Relaxed point defects in ZnBe3Se4 (P-43m)

Each is one defect in a periodic cell, named by the atoms that it adds and removes. Nearby atoms may have rearranged, and its site needn't be the most stable one. Unless it was free, the lattice is the bulk crystal's, which may come from another functional.

Fe in place of one Be atom (Be23FeSe32Zn8, atomic moments summing to 3.7 μB), loosely relaxed in r2SCAN:
64
Lattice="10.5863 0 0 0 10.5863 0 0 0 10.5863" pbc="T T T"
Be 2.647 7.94 0.002
Be 7.935 7.948 0.001
Se 1.511 1.295 1.288
Se 9.062 4.001 1.293
Se 6.659 1.379 1.385
Se 3.921 3.921 1.379
Se 1.383 6.679 1.383
Se 6.653 6.703 1.376
Se 3.927 9.186 1.378
Se 9.198 9.203 1.389
Be 5.283 2.649 2.649
Fe 10.576 2.646 2.645
Be 2.687 5.332 2.645
Be 7.89 5.339 2.643
Be 5.283 7.939 2.647
Be 10.58 7.938 2.648
Be 2.687 10.556 2.641
Be 7.893 10.557 2.649
Se 3.919 1.372 3.914
Se 6.673 3.909 3.902
Se 3.922 6.694 3.917
Se 9.195 6.679 3.909
Se 1.395 9.192 3.899
Se 6.667 9.171 3.906
Se 9.063 1.3 4.009
Se 1.525 3.985 3.993
Be 2.698 2.644 5.334
Be 7.879 2.645 5.338
Zn 0.001 5.298 5.297
Zn 5.298 5.293 5.292
Be 2.647 7.942 5.301
Be 7.936 7.936 5.303
Zn 0.012 10.563 5.296
Zn 5.302 10.569 5.292
Se 1.381 1.388 6.672
Se 6.653 1.371 6.709
Se 3.923 3.924 6.7
Se 9.196 3.905 6.671
Se 1.381 6.687 6.682
Se 6.675 6.679 6.683
Se 3.901 9.206 6.682
Se 9.198 9.198 6.683
Be 2.638 0.004 7.936
Be 7.944 0.003 7.949
Be 5.283 2.647 7.939
Be 10.58 2.649 7.937
Be 2.638 5.3 7.943
Be 7.945 5.302 7.934
Be 5.281 7.938 7.938
Be 10.578 7.939 7.938
Se 3.925 1.373 9.18
Se 9.201 1.394 9.209
Se 1.393 3.894 9.198
Se 6.667 3.912 9.165
Se 3.9 6.678 9.201
Se 9.199 6.687 9.201
Se 1.391 9.182 9.185
Se 6.682 9.19 9.185
Be 2.698 2.644 10.556
Be 7.882 2.647 10.555
Zn 0.012 5.297 10.565
Zn 5.303 5.293 10.569
Zn 5.299 10.571 10.571
Zn 10.585 10.559 10.56

Fe in place of one Be atom (Be23FeSe32Zn8, charge +2, atomic moments summing to 3.7 μB), loosely relaxed in r2SCAN:
64
Lattice="10.5863 0 0 0 10.5863 0 0 0 10.5863" pbc="T T T"
Be 2.652 7.942 0.001
Be 7.936 7.939 0.001
Se 1.463 1.312 1.311
Se 9.094 4.003 1.297
Se 6.658 1.376 1.377
Se 3.914 3.916 1.379
Se 1.376 6.685 1.381
Se 6.652 6.695 1.373
Se 3.912 9.192 1.38
Se 9.194 9.196 1.384
Be 5.299 2.649 2.648
Fe 10.569 2.654 2.648
Be 2.699 5.345 2.612
Be 5.291 7.94 2.647
Be 10.581 7.935 2.649
Be 7.89 10.537 2.613
Be 7.88 5.351 2.678
Be 2.699 10.536 2.681
Se 3.913 1.384 3.911
Se 6.674 3.909 3.908
Se 3.909 6.69 3.913
Se 9.186 6.687 3.91
Se 1.391 9.183 3.899
Se 6.669 9.184 3.905
Se 9.093 1.305 3.994
Se 1.486 3.983 3.982
Zn 5.299 5.297 5.297
Zn 10.561 5.323 5.322
Be 2.654 7.938 5.307
Be 7.936 7.943 5.305
Zn 0.046 10.538 5.319
Zn 5.301 10.566 5.295
Be 2.7 2.605 5.351
Be 7.88 2.676 5.354
Se 1.374 1.383 6.683
Se 6.652 1.376 6.692
Se 3.911 3.917 6.684
Se 9.19 3.912 6.68
Se 1.385 6.681 6.679
Se 6.677 6.679 6.678
Se 3.902 9.202 6.682
Se 9.194 9.2 6.683
Be 5.291 2.643 7.942
Be 10.581 2.649 7.937
Be 2.652 5.301 7.94
Be 7.938 5.297 7.942
Be 0.019 7.94 7.94
Be 5.3 7.937 7.94
Be 2.652 10.582 7.941
Be 7.936 10.583 7.94
Se 3.911 1.384 9.188
Se 9.192 1.387 9.193
Se 1.391 3.898 9.184
Se 6.67 3.906 9.184
Se 3.898 6.685 9.199
Se 9.191 6.689 9.193
Se 1.397 9.192 9.191
Se 6.685 9.193 9.191
Be 7.891 2.606 10.545
Be 2.699 2.678 10.544
Zn 0.046 5.32 10.537
Zn 10.563 10.539 10.54
Zn 5.301 5.294 10.567
Zn 5.295 10.566 10.567

Fe in place of one Be atom (Be23FeSe32Zn8, charge +4, atomic moments summing to 3.7 μB), loosely relaxed in r2SCAN:
64
Lattice="10.5863 0 0 0 10.5863 0 0 0 10.5863" pbc="T T T"
Se 1.464 1.315 1.316
Se 9.101 3.994 1.31
Se 6.662 1.383 1.375
Se 3.91 3.915 1.381
Se 1.379 6.685 1.386
Se 6.657 6.697 1.378
Se 3.906 9.197 1.379
Se 9.188 9.203 1.386
Be 5.304 2.642 2.646
Be 2.7 5.332 2.605
Be 0.014 7.938 2.646
Be 5.303 7.941 2.633
Be 7.884 10.531 2.604
Fe 10.571 2.652 2.655
Be 7.885 5.334 2.681
Be 2.7 10.531 2.684
Se 3.91 1.387 3.911
Se 6.661 3.91 3.909
Se 3.909 6.7 3.91
Se 9.186 6.695 3.9
Se 1.39 9.187 3.905
Se 6.665 9.186 3.915
Se 9.095 1.309 3.996
Se 1.477 3.99 3.989
Be 2.701 2.607 5.339
Be 7.885 2.676 5.345
Zn 5.297 5.295 5.294
Zn 10.561 5.325 5.326
Be 2.653 7.933 5.3
Be 7.94 7.934 5.301
Zn 0.042 10.538 5.319
Zn 5.3 10.569 5.294
Se 1.382 1.386 6.683
Se 6.656 1.38 6.693
Se 3.914 3.915 6.694
Se 9.188 3.91 6.685
Se 1.38 6.687 6.686
Se 6.663 6.688 6.68
Se 3.898 9.201 6.679
Se 9.188 9.198 6.686
Be 0.014 2.64 7.938
Be 5.301 2.631 7.945
Be 2.655 5.29 7.937
Be 7.936 5.296 7.934
Be 0.014 7.944 7.945
Be 5.302 7.939 7.941
Be 2.655 10.573 7.939
Be 7.94 10.573 7.94
Se 3.903 1.384 9.194
Se 9.185 1.393 9.195
Se 1.387 3.905 9.186
Se 6.663 3.919 9.181
Se 3.895 6.686 9.197
Se 9.186 6.689 9.192
Se 1.398 9.198 9.197
Se 6.68 9.198 9.198
Be 7.883 2.609 10.53
Be 2.698 2.679 10.537
Zn 0.042 5.32 10.536
Zn 10.565 10.54 10.539
Zn 5.301 5.294 10.571
Be 2.654 7.933 10.582
Be 7.943 7.935 10.58
Zn 5.299 10.567 10.569

Fe in place of one Be atom (Be23FeSe32Zn8, charge -2, atomic moments summing to 2.4 μB), relaxed in r2SCAN:
64
Lattice="10.5863 0 0 0 10.5863 0 0 0 10.5863" pbc="T T T"
Zn 10.552 5.264 0.008
Be 2.633 7.936 0.006
Be 7.946 7.956 0.003
Se 1.517 1.299 1.297
Se 9.084 3.969 1.334
Se 6.666 1.385 1.383
Se 3.915 3.914 1.388
Se 1.378 6.665 1.387
Se 6.657 6.704 1.376
Se 3.924 9.175 1.38
Se 9.198 9.215 1.393
Fe 0.005 2.617 2.618
Be 7.916 5.299 2.627
Be 5.286 7.944 2.646
Be 2.675 10.576 2.63
Be 5.285 2.653 2.651
Be 2.663 5.301 2.689
Be 10.58 7.947 2.651
Be 7.905 10.579 2.687
Se 3.914 1.388 3.914
Se 6.68 3.901 3.901
Se 3.922 6.706 3.914
Se 9.204 6.671 3.906
Se 1.388 9.207 3.901
Se 6.672 9.163 3.909
Se 9.083 1.334 3.97
Se 1.49 3.955 3.956
Zn 10.552 0.006 5.267
Be 7.918 2.631 5.301
Be 2.664 2.692 5.303
Zn 0.024 5.26 5.262
Zn 5.285 5.275 5.276
Be 7.947 7.937 5.295
Be 2.635 7.955 5.293
Zn 5.301 10.576 5.279
Se 1.379 1.388 6.664
Se 6.658 1.377 6.703
Se 3.922 3.916 6.706
Se 9.203 3.907 6.671
Se 1.382 6.684 6.684
Se 6.672 6.675 6.675
Se 3.905 9.205 6.678
Se 9.205 9.19 6.69
Be 2.633 0.004 7.935
Be 5.285 2.649 7.941
Be 10.58 2.653 7.943
Be 7.947 5.293 7.936
Be 5.284 7.949 7.945
Be 10.585 7.944 7.941
Be 7.945 0.001 7.955
Be 2.634 5.291 7.954
Se 3.924 1.381 9.174
Se 9.198 1.393 9.213
Se 1.387 3.901 9.206
Se 6.671 3.908 9.163
Se 3.907 6.68 9.204
Se 9.207 6.691 9.189
Se 1.391 9.185 9.186
Se 6.685 9.196 9.197
Be 2.674 2.633 10.578
Be 7.907 2.69 10.58
Zn 5.301 5.277 10.578
Zn 0.02 10.581 10.583
Zn 5.285 10.578 10.58

Fe in place of one Be atom (Be23FeSe32Zn8, charge -1, atomic moments summing to 2.8 μB), loosely relaxed in r2SCAN:
64
Lattice="10.5863 0 0 0 10.5863 0 0 0 10.5863" pbc="T T T"
Be 2.64 7.933 0.006
Be 7.94 7.949 0.003
Se 1.506 1.297 1.292
Se 9.074 3.995 1.304
Se 6.661 1.382 1.384
Se 3.916 3.918 1.383
Se 1.378 6.674 1.384
Se 6.654 6.703 1.375
Se 3.927 9.181 1.377
Se 9.198 9.21 1.386
Be 5.283 2.648 2.649
Fe 10.577 2.636 2.636
Be 7.908 5.319 2.622
Be 5.286 7.939 2.645
Be 10.58 7.942 2.648
Be 2.673 10.572 2.621
Be 2.67 5.319 2.671
Be 7.906 10.575 2.672
Se 3.914 1.378 3.915
Se 6.674 3.906 3.901
Se 3.924 6.701 3.919
Se 9.2 6.674 3.911
Se 1.393 9.199 3.902
Se 6.667 9.169 3.909
Se 9.074 1.306 3.997
Se 1.511 3.977 3.98
Be 7.902 2.622 5.318
Be 2.677 2.672 5.319
Zn 0.027 5.279 5.279
Zn 5.295 5.284 5.283
Be 2.641 7.946 5.3
Be 7.941 7.931 5.3
Zn 5.303 10.578 5.284
Zn 10.565 10.582 5.28
Se 1.379 1.388 6.669
Se 6.656 1.371 6.705
Se 3.925 3.924 6.705
Se 9.198 3.908 6.67
Se 1.38 6.689 6.685
Se 6.67 6.674 6.679
Se 3.905 9.208 6.679
Se 9.199 9.19 6.687
Be 2.634 0.006 7.934
Be 7.948 0.004 7.949
Be 5.287 2.645 7.938
Be 10.58 2.649 7.94
Be 2.634 5.3 7.946
Be 7.948 5.301 7.933
Be 5.283 7.939 7.938
Be 10.579 7.939 7.937
Se 3.927 1.374 9.177
Se 9.2 1.391 9.214
Se 1.393 3.898 9.202
Se 6.666 3.912 9.164
Se 3.905 6.676 9.203
Se 9.201 6.693 9.194
Se 1.392 9.177 9.181
Se 6.68 9.196 9.191
Be 2.681 2.622 10.572
Be 7.9 2.673 10.574
Zn 5.303 5.284 10.578
Zn 10.565 5.28 10.582
Zn 0.026 10.577 10.577
Zn 5.295 10.58 10.579

Fe in place of one Be atom (Be23FeSe32Zn8, charge +1, atomic moments summing to 4.5 μB), loosely relaxed in r2SCAN:
64
Lattice="10.5863 0 0 0 10.5863 0 0 0 10.5863" pbc="T T T"
Be 2.647 7.938 0
Be 7.934 7.942 -0.001
Se 1.469 1.311 1.313
Se 9.1 3.999 1.304
Se 6.664 1.382 1.378
Se 3.914 3.916 1.378
Se 1.381 6.678 1.385
Se 6.661 6.693 1.378
Se 3.916 9.193 1.377
Se 9.198 9.202 1.386
Be 5.282 2.645 2.644
Fe 10.571 2.647 2.646
Be 2.698 5.346 2.62
Be 5.285 7.942 2.641
Be 10.58 7.94 2.644
Be 7.884 10.543 2.618
Be 7.881 5.348 2.677
Be 2.696 10.543 2.674
Se 3.915 1.38 3.918
Se 6.67 3.901 3.903
Se 3.923 6.692 3.918
Se 9.2 6.684 3.907
Se 1.395 9.185 3.897
Se 6.672 9.178 3.908
Se 9.101 1.302 3.996
Se 1.485 3.981 3.977
Be 2.694 2.62 5.345
Be 7.885 2.676 5.348
Zn 5.3 5.294 5.296
Zn 10.56 5.323 5.323
Be 2.647 7.937 5.304
Be 7.934 7.935 5.304
Zn 0.041 10.536 5.321
Zn 5.3 10.568 5.296
Se 1.383 1.384 6.681
Se 6.66 1.382 6.691
Se 3.921 3.915 6.689
Se 9.198 3.909 6.687
Se 1.38 6.684 6.685
Se 6.67 6.685 6.682
Se 3.901 9.201 6.678
Se 9.194 9.199 6.683
Be 2.651 0 7.939
Be 7.931 -0.001 7.94
Be 5.285 2.643 7.942
Be 10.58 2.644 7.94
Be 2.651 5.305 7.936
Be 7.93 5.305 7.935
Be 5.281 7.942 7.941
Be 10.579 7.941 7.941
Se 3.917 1.379 9.194
Se 9.197 1.384 9.199
Se 1.397 3.899 9.182
Se 6.672 3.907 9.18
Se 3.902 6.68 9.203
Se 9.193 6.682 9.197
Se 1.4 9.188 9.186
Se 6.685 9.19 9.191
Be 7.889 2.619 10.543
Be 2.693 2.673 10.542
Zn 0.04 5.32 10.534
Zn 10.564 10.538 10.537
Zn 5.299 5.295 10.568
Zn 5.299 10.568 10.568

Fe in place of one Be atom (Be23FeSe32Zn8, charge +3, atomic moments summing to 3 μB), loosely relaxed in r2SCAN:
64
Lattice="10.5863 0 0 0 10.5863 0 0 0 10.5863" pbc="T T T"
Be 7.928 7.947 0.001
Be 2.645 7.951 0
Se 1.451 1.329 1.329
Se 9.095 4.008 1.313
Se 6.658 1.391 1.391
Se 3.908 3.922 1.39
Se 1.378 6.696 1.396
Se 6.653 6.705 1.389
Se 3.907 9.203 1.39
Se 9.187 9.206 1.398
Be 2.696 5.348 2.612
Be 5.283 7.95 2.642
Be 7.877 10.539 2.611
Be 5.288 2.655 2.656
Fe 10.559 2.665 2.664
Be 7.874 5.351 2.688
Be 10.574 7.943 2.655
Be 2.691 10.541 2.687
Se 3.908 1.39 3.922
Se 6.664 3.916 3.917
Se 3.91 6.7 3.925
Se 9.187 6.695 3.917
Se 1.384 9.194 3.909
Se 6.662 9.192 3.921
Se 9.095 1.313 4.008
Se 1.474 3.994 3.995
Be 2.696 2.611 5.349
Zn 5.292 5.302 5.302
Zn 10.55 5.33 5.331
Be 2.644 7.943 5.304
Be 7.93 7.943 5.304
Zn 0.044 10.546 5.33
Zn 5.295 10.576 5.303
Be 7.874 2.686 5.352
Se 1.378 1.396 6.697
Se 6.653 1.388 6.706
Se 3.91 3.924 6.7
Se 9.186 3.916 6.696
Se 1.38 6.693 6.693
Se 6.666 6.692 6.692
Se 3.894 9.21 6.691
Se 9.186 9.206 6.694
Be 7.929 0 7.947
Be 10.574 2.654 7.945
Be 2.644 5.303 7.943
Be 7.93 5.304 7.944
Be 0.007 7.949 7.95
Be 5.286 7.945 7.946
Be 2.645 -0.001 7.951
Be 5.283 2.641 7.951
Se 3.907 1.39 9.203
Se 9.187 1.397 9.206
Se 1.385 3.909 9.195
Se 6.662 3.922 9.192
Se 3.894 6.691 9.211
Se 9.185 6.694 9.207
Se 1.389 9.204 9.204
Se 6.675 9.203 9.203
Be 7.877 2.611 10.539
Be 2.691 2.686 10.543
Zn 0.043 5.33 10.545
Zn 10.549 10.549 10.549
Zn 5.295 5.303 10.576
Zn 5.291 10.577 10.577

Tl in place of one Zn atom (Be24Se32TlZn7, charge +1), loosely relaxed in r2SCAN:
64
Lattice="10.5863 0 0 0 10.5863 0 0 0 10.5863" pbc="T T T"
Be 7.897 2.688 0.031
Be 2.704 7.88 0.021
Se 6.669 1.384 1.384
Se 3.925 3.92 1.385
Se 9.201 3.916 1.384
Se 1.385 6.67 1.378
Se 6.665 6.66 1.385
Se 3.915 9.199 1.378
Se 1.475 1.487 1.487
Se 9.098 9.11 1.487
Be 2.656 5.298 2.644
Be 5.287 7.928 2.644
Be 7.897 0.032 2.687
Be 5.292 2.651 2.65
Be 10.553 2.688 2.687
Be 7.934 5.293 2.65
Be 0.017 7.893 2.686
Be 2.692 10.568 2.686
Se 3.925 1.385 3.92
Se 9.201 1.384 3.916
Se 1.406 3.904 3.904
Se 6.688 3.897 3.897
Se 3.915 6.669 3.904
Se 9.2 6.66 3.92
Se 1.399 9.186 3.897
Se 6.681 9.178 3.903
Be 2.657 2.645 5.298
Be 7.934 2.65 5.292
Zn 0.012 5.273 5.273
Zn 5.306 5.279 5.279
Be 2.659 7.926 5.282
Be 7.94 7.928 5.298
Zn 0.013 10.571 5.276
Zn 5.312 10.573 5.273
Se 1.385 1.378 6.669
Se 6.665 1.385 6.66
Se 3.915 3.904 6.669
Se 9.199 3.92 6.66
Se 1.397 6.651 6.65
Se 6.681 6.669 6.669
Se 3.934 9.187 6.65
Se 9.207 9.199 6.669
Be 2.704 0.021 7.88
Be 5.287 2.645 7.928
Be 0.017 2.686 7.892
Be 2.659 5.283 7.925
Be 7.94 5.298 7.928
Be 5.302 7.925 7.925
Be 10.563 7.881 7.88
Be 7.899 10.568 7.892
Se 9.097 1.487 9.109
Se 1.525 9.059 9.059
Se 3.915 1.378 9.199
Se 1.399 3.898 9.186
Se 6.681 3.904 9.178
Se 3.934 6.651 9.187
Se 9.207 6.669 9.199
Se 6.687 9.186 9.186
Tl 0.038 10.546 10.549
Be 2.692 2.686 10.568
Zn 0.013 5.276 10.571
Zn 5.311 5.273 10.573
Be 7.899 7.893 10.568
Zn 5.308 10.571 10.571

Tl in place of one Zn atom (Be24Se32TlZn7, charge -1), relaxed in r2SCAN:
64
Lattice="10.5863 0 0 0 10.5863 0 0 0 10.5863" pbc="T T T"
Tl 10.02 0.565 0.567
Se 6.71 1.345 1.345
Se 9.24 3.874 1.345
Se 3.985 3.943 1.376
Se 1.412 6.643 1.373
Se 6.642 6.6 1.376
Se 3.942 9.173 1.374
Se 1.768 1.528 1.527
Se 9.057 8.818 1.527
Be 0.114 2.64 2.64
Be 5.329 2.615 2.616
Be 2.688 5.289 2.635
Be 7.969 5.256 2.615
Be 5.296 7.898 2.635
Be 7.944 10.471 2.64
Be 0.012 7.817 2.68
Be 2.769 10.573 2.68
Se 9.24 1.345 3.875
Se 3.985 1.376 3.943
Se 1.439 3.929 3.929
Se 6.715 3.87 3.87
Se 9.208 6.6 3.943
Se 3.918 6.667 3.92
Se 6.656 9.146 3.929
Se 1.417 9.168 3.874
Be 2.687 2.635 5.289
Be 7.969 2.616 5.255
Zn 0.059 5.309 5.309
Zn 5.328 5.256 5.257
Be 2.648 7.936 5.31
Be 7.949 7.898 5.289
Zn 5.275 10.525 5.31
Zn 0.033 10.552 5.272
Se 1.411 1.373 6.643
Se 6.642 1.376 6.6
Se 9.208 3.942 6.6
Se 9.211 9.174 6.643
Se 3.918 3.919 6.667
Se 1.387 6.709 6.709
Se 6.665 6.667 6.666
Se 3.875 9.197 6.709
Be 0.012 2.681 7.817
Be 7.904 10.573 7.817
Be 5.296 2.635 7.897
Be 2.648 5.31 7.936
Be 7.949 5.289 7.897
Be 5.274 7.936 7.936
Be 0.022 8.004 8.003
Be 2.581 10.562 8.003
Se 9.056 1.529 8.819
Se 6.655 3.929 9.145
Se 3.942 1.373 9.173
Se 1.417 3.874 9.168
Se 9.211 6.643 9.173
Se 3.875 6.71 9.197
Se 6.71 9.168 9.168
Se 1.275 9.31 9.309
Be 7.944 2.641 10.471
Zn 5.275 5.311 10.525
Be 2.769 2.68 10.572
Zn 0.033 5.272 10.551
Be 7.904 7.817 10.572
Be 2.581 8.004 10.562
Zn 5.312 10.552 10.552

Tl in place of one Zn atom (Be24Se32TlZn7, atomic moments summing to 0.7 μB), relaxed in r2SCAN:
64
Lattice="10.5863 0 0 0 10.5863 0 0 0 10.5863" pbc="T T T"
Tl 10.584 0.001 0.002
Be 2.7 2.684 0.008
Be 7.9 7.885 0.008
Se 6.685 1.375 1.375
Se 3.941 3.931 1.39
Se 9.21 3.9 1.375
Se 6.654 6.644 1.39
Se 1.386 6.67 1.378
Se 3.915 9.198 1.378
Se 1.563 1.541 1.54
Se 9.043 9.022 1.541
Be 5.302 2.642 2.641
Be 2.655 5.299 2.644
Be 7.943 5.282 2.641
Be 5.286 7.929 2.644
Be 2.7 0.008 2.684
Be 0.011 2.68 2.68
Be 10.576 7.885 2.684
Be 7.905 10.574 2.68
Se 3.941 1.39 3.931
Se 9.21 1.375 3.9
Se 1.408 3.922 3.922
Se 6.693 3.892 3.891
Se 9.195 6.643 3.931
Se 3.914 6.67 3.907
Se 1.4 9.185 3.889
Se 6.662 9.177 3.922
Be 2.656 2.645 5.299
Be 7.943 2.642 5.282
Zn 0.012 5.281 5.282
Zn 5.309 5.276 5.275
Be 2.654 7.93 5.285
Be 7.94 7.929 5.299
Zn 0.016 10.568 5.275
Zn 5.303 10.573 5.281
Se 6.654 1.39 6.643
Se 9.194 3.931 6.644
Se 1.397 6.649 6.649
Se 3.936 9.188 6.649
Se 1.386 1.379 6.67
Se 3.914 3.907 6.67
Se 6.677 6.67 6.67
Se 9.206 9.198 6.67
Be 7.901 0.008 7.885
Be 5.286 2.645 7.929
Be 10.577 2.684 7.885
Be 2.654 5.286 7.93
Be 7.94 5.299 7.929
Be 0.004 7.897 7.896
Be 5.299 7.93 7.93
Be 2.688 10.581 7.896
Se 9.045 1.54 9.022
Se 1.549 9.036 9.035
Se 3.915 1.378 9.198
Se 1.4 3.889 9.185
Se 6.663 3.922 9.176
Se 3.936 6.649 9.188
Se 9.206 6.67 9.198
Se 6.696 9.185 9.185
Be 7.905 2.68 10.573
Zn 0.016 5.276 10.569
Zn 5.303 5.281 10.572
Be 2.688 7.897 10.58
Zn 5.309 10.569 10.568

P in place of one Se atom (Be24PSe31Zn8, charge +1), relaxed in r2SCAN:
64
Lattice="10.5863 0 0 0 10.5863 0 0 0 10.5863" pbc="T T T"
Be 7.934 2.657 0.003
Be 2.655 7.937 0.006
Zn 0 5.278 0.068
Zn 5.293 10.567 0.068
Se 6.698 1.387 1.393
Se 3.859 3.866 1.363
Se 9.19 3.879 1.4
Se 1.382 6.703 1.395
Se 6.693 6.699 1.364
Se 3.871 9.199 1.404
P 0.861 0.875 1.748
Se 9.72 9.732 1.67
Be 5.281 2.617 2.636
Be 2.61 5.293 2.642
Be 7.957 5.288 2.63
Be 5.273 7.962 2.633
Be 10.469 2.542 2.72
Be 2.53 10.487 2.722
Be 7.995 0.143 2.763
Be 0.126 8.002 2.758
Se 6.724 9.206 3.845
Se 3.861 1.366 3.857
Se 1.367 3.853 3.852
Se 6.659 3.915 3.88
Se 3.923 6.651 3.892
Se 9.208 6.721 3.853
Se 9.115 1.467 4.114
Se 1.471 9.107 4.1
Zn 0.004 5.29 5.215
Zn 5.299 10.583 5.216
Be 2.641 2.642 5.268
Zn 5.295 5.279 5.287
Be 7.938 7.943 5.27
Zn 0.004 10.576 5.315
Be 7.859 2.717 5.376
Be 2.715 7.86 5.379
Se 1.393 1.396 6.674
Se 6.625 1.382 6.679
Se 3.896 3.9 6.669
Se 9.186 3.97 6.66
Se 1.377 6.628 6.679
Se 6.678 6.682 6.663
Se 3.968 9.189 6.662
Se 9.184 9.184 6.676
Be 7.936 0.005 7.893
Be 5.282 2.646 7.922
Be 10.556 2.671 7.871
Be 2.648 5.295 7.923
Be 7.929 5.298 7.921
Be 5.286 7.927 7.924
Be 10.582 7.932 7.897
Be 2.67 10.564 7.872
Se 9.167 1.429 9.125
Se 1.437 9.154 9.115
Se 3.925 1.343 9.189
Se 1.353 3.918 9.18
Se 6.678 3.897 9.186
Se 3.905 6.669 9.202
Se 9.226 6.653 9.196
Se 6.662 9.22 9.184
Zn 0.285 0.267 10.237
Be 2.863 2.859 10.292
Be 7.679 7.677 10.28
Zn 5.288 5.269 10.57

P in place of one Se atom (Be48PSe63Zn16, charge -1), relaxed in r2SCAN:
128
Lattice="10.5863 10.5863 0 10.5863 0 -10.5863 0 10.5863 -10.5863" pbc="T T T"
Be 18.536 18.535 -21.16
Zn 10.693 10.692 -21.073
Be 13.162 13.163 -21.082
P 11.989 11.989 -19.77
Se 14.5 14.501 -19.785
Se 17.264 17.266 -19.788
Se 19.796 19.798 -19.804
Be 13.159 10.671 -18.598
Be 10.67 13.159 -18.598
Be 10.579 7.958 -18.528
Be 7.957 10.58 -18.527
Be 15.865 13.242 -18.516
Be 13.243 15.867 -18.516
Be 18.524 15.884 -18.523
Be 15.882 18.525 -18.522
Se 11.977 9.2 -17.276
Se 9.2 11.976 -17.273
Se 14.492 11.978 -17.263
Se 11.981 14.492 -17.266
Se 17.275 14.492 -17.263
Se 14.496 17.273 -17.259
Se 19.782 17.268 -17.265
Se 17.27 19.78 -17.266
Be 7.941 7.94 -15.871
Be 13.218 7.949 -15.885
Zn 10.585 10.584 -15.904
Be 7.949 13.219 -15.886
Be 13.241 13.242 -15.887
Be 18.526 13.234 -15.868
Zn 10.596 15.873 -15.892
Zn 15.883 15.88 -15.883
Be 13.235 18.526 -15.868
Se 11.97 6.676 -14.494
Se 9.202 9.205 -14.491
Se 14.494 9.204 -14.499
Se 6.676 11.97 -14.495
Se 11.971 11.971 -14.503
Se 17.265 11.968 -14.492
Se 9.202 14.495 -14.497
Se 14.499 14.5 -14.488
Se 19.789 14.497 -14.492
Se 11.968 17.265 -14.492
Se 17.265 17.264 -14.491
Se 14.496 19.789 -14.492
Be 10.58 2.643 -13.212
Be 7.942 5.294 -13.229
Be 13.22 5.282 -13.223
Be 5.293 7.94 -13.23
Be 10.585 7.938 -13.234
Be 15.875 7.941 -13.233
Be 2.644 10.582 -13.212
Be 7.937 10.585 -13.233
Be 13.229 10.588 -13.24
Be 18.535 10.593 -13.222
Be 5.282 13.221 -13.225
Be 10.588 13.229 -13.241
Be 15.883 13.234 -13.232
Be 13.235 15.884 -13.232
Be 10.592 18.534 -13.223
Se 11.98 3.895 -11.972
Se 9.199 6.684 -11.971
Se 14.49 6.679 -11.972
Se 6.684 9.197 -11.973
Se 11.978 9.196 -11.974
Se 17.266 9.195 -11.974
Se 3.898 11.979 -11.97
Se 9.199 11.975 -11.972
Se 14.489 11.973 -11.974
Se 19.792 11.955 -11.964
Se 6.681 14.488 -11.974
Se 11.975 14.488 -11.976
Se 17.27 14.489 -11.975
Se 9.196 17.263 -11.973
Se 14.491 17.269 -11.972
Se 11.956 19.791 -11.968
Be 7.96 2.643 -10.586
Zn 10.588 5.276 -10.596
Be 7.937 7.938 -10.581
Be 13.229 7.931 -10.578
Be 2.642 7.96 -10.586
Zn 5.277 10.586 -10.597
Zn 10.587 10.585 -10.594
Zn 15.88 10.585 -10.593
Be 7.931 13.229 -10.578
Be 13.233 13.233 -10.583
Zn 10.587 15.878 -10.593
Zn 15.88 15.878 -10.595
Se 9.207 3.903 -9.199
Se 6.675 6.676 -9.201
Se 11.971 6.667 -9.199
Se 3.902 9.207 -9.199
Se 9.202 9.203 -9.199
Se 14.494 9.201 -9.202
Se 6.666 11.972 -9.2
Se 11.969 11.969 -9.201
Se 17.267 11.967 -9.205
Se 9.2 14.495 -9.201
Se 14.494 14.495 -9.2
Se 11.967 17.266 -9.204
Be 7.948 5.281 -7.952
Be 5.281 7.949 -7.952
Be 2.642 5.299 -7.942
Be 10.588 7.931 -7.943
Be 7.931 10.589 -7.943
Be 13.234 10.584 -7.937
Be 10.583 13.233 -7.938
Be 15.885 13.228 -7.943
Se 6.682 3.901 -6.683
Se 3.902 6.682 -6.681
Se 9.199 6.678 -6.681
Se 6.68 9.197 -6.683
Se 11.976 9.194 -6.682
Se 9.195 11.974 -6.681
Se 14.49 11.974 -6.679
Se 11.976 14.488 -6.682
Be 2.643 2.642 -5.281
Zn 5.292 5.291 -5.304
Be 7.94 7.939 -5.291
Zn 5.289 10.595 -5.306
Zn 10.588 10.586 -5.301
Zn 15.881 10.583 -5.3
Zn 10.586 15.879 -5.3
Se 3.907 3.909 -3.91
Se 6.674 6.676 -3.91
Se 9.202 9.203 -3.911
Se 11.967 11.967 -3.904
Be 7.938 5.29 -2.647
Zn 5.292 5.289 -0.001
